Relaxed structures: P42/mnm RuO2(110) on P-6m2 MoP(10-10)

1 cell of RuO2(110) on 2 of MoP(10-10), with [001] along [0001]; the film is strained by +2.2% and +2.2% in the plane and −0.8% along its normal. The learned potential PET-MAD placed the film on the substrate, for up to three pairs of terminations. DFT then relaxed up to 6 Å on each side of the interface, with the rest of the substrate held and the rest of the film rigid, and the same atoms of each slab alone.

The interface (10 Mo, 16 O, 10 P and 8 Ru atoms), relaxed in r2SCAN+rVV10:
44
Lattice="3.18 0 0 0 6.4584 0 0 0 38.4" pbc="T T F"
Mo 3.179 3.227 6.599
Mo 3.179 6.456 6.599
P 1.589 1.611 7.303
P 1.589 4.84 7.303
Mo 3.179 1.614 9.207
Mo 3.179 4.843 9.207
P 1.587 0.001 10.132
P 1.587 3.23 10.132
Mo 0 0 11.999
Mo 0 3.229 11.999
P 1.59 1.615 12.931
P 1.59 4.844 12.931
Mo 0 1.615 14.789
Mo 0 4.844 14.796
P 1.59 0.005 15.721
P 1.59 3.225 15.722
Mo 0 0.067 17.54
Mo 0 3.164 17.54
P 1.59 4.845 18.481
P 1.59 1.615 18.782
O 1.59 4.847 20.08
O 0.001 0.355 21.235
Ru 1.591 1.619 21.188
O 0.001 2.882 21.235
Ru 0 4.848 21.359
O 1.59 4.848 22.515
O 1.59 1.618 23.193
Ru 0 1.619 24.379
O 0 3.594 24.412
Ru 1.59 4.848 24.425
O 0 6.102 24.413
O 1.591 1.62 25.61
O 1.59 4.847 26.331
O 0.001 0.379 27.538
O 0.001 2.861 27.539
Ru 0 4.849 27.53
Ru 1.591 1.622 27.551
O 1.589 4.848 28.724
O 1.592 1.621 29.483
Ru 1.59 4.852 30.586
O 3.178 3.635 30.733
O 0 6.069 30.731
Ru 3.177 1.621 30.759
O 1.586 1.625 31.813

The strained slab of P42/mnm RuO2(110) alone (16 O and 8 Ru atoms), relaxed in r2SCAN+rVV10:
24
Lattice="3.18 0 0 0 6.4584 0 0 0 25.6" pbc="T T F"
O 1.59 4.85 6.975
Ru 0 4.851 8.019
O 0 0.399 8.075
O 0 2.843 8.076
Ru 1.59 1.621 8.21
O 1.59 4.849 9.317
O 1.59 1.621 10.059
Ru 0 1.619 11.247
O 3.179 3.601 11.23
Ru 1.589 4.848 11.222
O 3.179 6.096 11.232
O 1.59 1.621 12.44
O 1.59 4.849 13.161
O 0.001 0.381 14.367
Ru 1.591 1.624 14.381
O 0 2.863 14.368
Ru 0 4.851 14.359
O 1.589 4.85 15.554
O 1.591 1.622 16.312
Ru 1.589 4.854 17.416
Ru 3.177 1.623 17.588
O 3.178 3.637 17.562
O 3.18 6.071 17.561
O 1.585 1.626 18.643
